Relaxed structures from a DFT study of these cases:
- solid C8H12Ge (SMILES C=[CH][Ge]([CH]=C)([CH]=C)[CH]=C); molecular crystal, 8 formula units per primitive cell, hypothetical packing copied from the Si analogue
- gaseous C8H12Ge (SMILES C=[CH][Ge]([CH]=C)([CH]=C)[CH]=C); 8 formula units per primitive cell, hypothetical packing copied from the Si analogue

They can include metastable forms, forms that only their symmetry keeps from distorting, and reference structures, such as a clean host or a free molecule. Many lattices were held, and may come from another functional.

The crystal (C8H12Ge), relaxed in rev-vdW-DF2 with the lattice free:
{"group": "Pbca", "cell": {"a": 9.125, "b": 20.03, "c": 9.736}, "sites": [["C", "8c", 0.0287, 0.0286, 0.7623], ["C", "8c", 0.0482, 0.5793, 0.7904], ["C", "8c", 0.0769, 0.2212, 0.6321], ["C", "8c", 0.1257, 0.228, 0.761], ["C", "8c", 0.138, 0.6441, 0.078], ["C", "8c", 0.1807, 0.6257, 0.4648], ["C", "8c", 0.1881, 0.096, 0.4661], ["C", "8c", 0.2422, 0.1056, 0.08], ["Ge", "8c", 0.0177, 0.1348, 0.5578], ["H", "8c", 0.0103, 0.5008, 0.6477], ["H", "8c", 0.0761, 0.2351, 0.0643], ["H", "8c", 0.0871, 0.6047, 0.4092], ["H", "8c", 0.1227, 0.6815, 0.1591], ["H", "8c", 0.1302, 0.1857, 0.8324], ["H", "8c", 0.1331, 0.012, 0.7185], ["H", "8c", 0.1519, 0.5934, 0.7413], ["H", "8c", 0.1596, 0.1103, 0.1613], ["H", "8c", 0.1605, 0.6727, 0.5194], ["H", "8c", 0.1646, 0.2241, 0.3013], ["H", "8c", 0.1719, 0.0491, 0.4097], ["H", "8c", 0.2211, 0.0676, 0.0015]]}

A free molecule (8 C, 1 Ge and 12 H atoms), relaxed in rev-vdW-DF2:
21
pbc="F F F"
H 1.135 2.441 -0.968
H 2.736 2.729 -0.071
H 1.916 -2.73 -1.903
H 2.395 -1.008 -1.393
H -1.215 -0.212 -2.453
H -2.454 1.173 -2.423
H -2.707 -0.272 1.705
H -2.297 -0.884 3.409
H 2.352 0.736 1.305
H -0.178 -2.546 -0.632
H -1.842 1.701 -0.107
H 0.088 -0.927 2.85
C 1.84 2.114 -0.197
C 1.663 -1.821 -1.348
C -1.688 0.599 -1.891
C -1.939 -0.585 2.419
C 1.616 1.025 0.545
C 0.527 -1.706 -0.654
C -1.344 0.874 -0.629
C -0.641 -0.603 2.098
Ge 0.037 -0.1 0.341
